Relaxed surfaces of LiNaSc2Te4 (P-3m1)

Miller indices refer to the conventional cell with roughly a = 4.2 Å, c = 14.5 Å. A slab's termination, or an adsorbate's site, needn't be the most stable one. Unless it was free, the lattice is the bulk crystal's, which may come from another functional.

A (0001) slab (1 Li, 1 Na, 2 Sc and 4 Te atoms), relaxed in r2SCAN+rVV10 with the first 2 atoms held:
8
Lattice="4.1593 0 0 -2.0796 3.602 0 0 0 27.5827" pbc="T T F"
Te 2.08 1.201 12.58
Na 0 0 14.672
Li 0 0 7.906
Te 0 2.401 9.113
Sc 0 0 10.974
Te 0 2.401 16.619
Sc 0 0 18.396
Te 2.08 1.201 19.999

A (10-14) slab (5 Li, 5 Na, 10 Sc and 20 Te atoms), relaxed in r2SCAN+rVV10:
40
Lattice="4.1593 0 0 0 20.4022 0 0 0 26.0125" pbc="T T F"
Te 2.08 0.419 7.507
Te 2.08 10.916 7.625
Te 2.08 4.44 7.884
Na 2.08 7.624 7.892
Sc 0 2.412 8.012
Sc 0 12.868 8.211
Te 2.08 14.893 8.196
Li 2.08 17.733 8.201
Te 0 18.262 10.059
Te 0 8.302 10.155
Na 0 5.111 10.301
Li 0 15.327 10.365
Sc 2.08 20.318 10.375
Sc 2.08 10.339 10.5
Te 0 1.943 10.792
Te 0 12.375 10.983
Te 2.08 15.72 12.605
Te 2.08 5.75 12.733
Na 2.08 2.57 13.006
Sc 0 7.787 13.048
Li 2.08 12.771 13.006
Sc 0 17.755 12.965
Te 2.08 19.792 13.279
Te 2.08 9.821 13.407
Te 0 13.167 15.029
Te 0 3.196 15.22
Sc 2.08 15.203 15.512
Sc 2.08 5.224 15.638
Li 0 10.214 15.648
Na 0 0.028 15.711
Te 0 17.239 15.857
Te 0 7.28 15.953
Li 2.08 7.809 17.811
Te 2.08 10.649 17.816
Sc 0 12.674 17.801
Sc 0 2.728 18
Te 2.08 0.7 18.128
Na 2.08 17.918 18.12
Te 2.08 14.626 18.387
Te 2.08 4.721 18.505

A (10-13) slab (8 Li, 8 Na, 16 Sc and 32 Te atoms), relaxed in r2SCAN+rVV10:
64
Lattice="8.3185 0 0 2.0796 18.0396 0 0 0 26.437" pbc="T T F"
Na 8.318 5.398 7.625
Te 4.159 2.351 7.856
Te 8.318 2.377 7.928
Te 2.079 16.437 8.177
Te 6.239 16.391 8.198
Sc 2.115 0.436 8.35
Sc 6.203 0.436 8.35
Li 2.079 13.717 9.247
Li 6.239 13.698 9.273
Te 2.082 6.902 9.434
Te 6.236 6.902 9.434
Te 6.24 10.899 9.548
Te 2.078 10.906 9.553
Sc 4.158 8.922 9.817
Sc 8.319 8.922 9.86
Na 2.176 3.603 10.029
Na 6.143 3.603 10.029
Te 4.155 14.403 11.107
Te 8.323 14.404 11.107
Sc 2.08 16.481 11.084
Sc 6.239 16.467 11.112
Te 2.087 0.492 11.173
Te 6.231 0.491 11.173
Li 4.153 11.576 11.67
Li 8.325 11.585 11.682
Te 8.318 4.599 12.343
Te 4.159 4.604 12.377
Sc 2.072 6.646 12.402
Sc 6.246 6.646 12.401
Te 4.158 8.74 12.616
Te 8.319 8.752 12.654
Na 4.159 1.459 13.234
Na 8.319 1.477 13.203
Te 2.081 12.235 13.821
Te 6.238 12.223 13.783
Sc 4.167 14.33 14.035
Sc 8.311 14.329 14.036
Te 2.08 16.371 14.06
Te 6.239 16.376 14.094
Li 2.085 9.399 14.767
Li 6.233 9.391 14.755
Te 2.072 2.444 15.264
Te 6.247 2.444 15.264
Sc 8.319 4.508 15.325
Te 2.084 6.572 15.33
Te 6.235 6.572 15.33
Sc 4.159 4.494 15.353
Na 4.063 17.373 16.408
Na 8.415 17.372 16.408
Sc 2.081 12.053 16.62
Sc 6.238 12.054 16.577
Te 4.161 10.069 16.884
Te 8.317 10.076 16.889
Te 4.157 14.073 17.004
Te 8.322 14.073 17.003
Li 4.16 7.258 17.19
Li 8.319 7.277 17.164
Sc 2.044 2.499 18.087
Sc 6.274 2.499 18.087
Te 8.319 4.585 18.239
Te 4.159 4.539 18.26
Te 4.159 0.559 18.509
Te 8.319 0.585 18.581
Na 6.24 15.577 18.812

A (10-12) slab (8 Li, 8 Na, 16 Sc and 32 Te atoms), relaxed in r2SCAN+rVV10:
64
Lattice="8.3185 0 0 0 16.1416 0 0 0 27.7936" pbc="T T F"
Na 2.059 7.887 7.7
Li 0.008 15.922 8.212
Te 2.072 4.997 8.497
Te 6.241 5.014 8.458
Te 0.007 13.325 8.693
Te 4.16 13.395 8.711
Sc 4.201 3.198 9.189
Sc 8.273 3.197 9.248
Te 2.096 1.144 9.289
Te 6.215 1.097 9.309
Sc 6.187 11.511 9.333
Te 4.168 9.43 9.377
Te 8.316 9.483 9.368
Sc 2.136 11.521 9.387
Na 4.227 6.458 10.487
Na 8.242 6.49 10.471
Li 2.175 14.597 10.474
Li 6.155 14.557 10.504
Te 4.164 3.539 11.981
Te 8.311 3.562 12.02
Te 6.234 11.879 12.117
Sc 2.072 1.476 12.24
Te 2.086 11.899 12.156
Sc 6.244 1.468 12.266
Sc 0.007 9.803 12.321
Sc 4.154 9.795 12.353
Te 0.002 15.582 12.53
Te 2.078 7.775 12.623
Te 6.24 7.786 12.647
Te 4.157 15.593 12.551
Na 2.078 4.857 13.886
Na 6.238 4.854 13.907
Li 0.001 12.926 13.892
Li 4.16 12.927 13.902
Te 2.081 1.926 15.147
Te 6.237 1.937 15.171
Te 8.316 10.26 15.243
Te 4.161 10.271 15.264
Sc 8.313 16.058 15.44
Sc 2.085 8.243 15.527
Sc 4.166 16.05 15.473
Sc 6.231 8.236 15.554
Te 6.245 13.954 15.637
Te 2.075 13.974 15.677
Te 4.152 6.149 15.773
Te 0.005 6.173 15.813
Na 4.083 3.221 17.322
Na 0.067 3.254 17.306
Li 1.995 11.296 17.289
Li 6.335 11.256 17.32
Te 4.157 0.228 18.425
Te 0.009 0.282 18.416
Sc 6.295 14.331 18.406
Sc 4.113 6.514 18.546
Te 2.056 8.614 18.484
Te 6.255 8.568 18.505
Sc 2.028 14.342 18.461
Sc 0.042 6.513 18.605
Te 0.001 12.458 19.082
Te 4.166 12.528 19.101
Te 2.082 4.697 19.335
Te 6.231 4.714 19.297
Li 4.167 9.931 19.581
Na 6.218 1.825 20.094
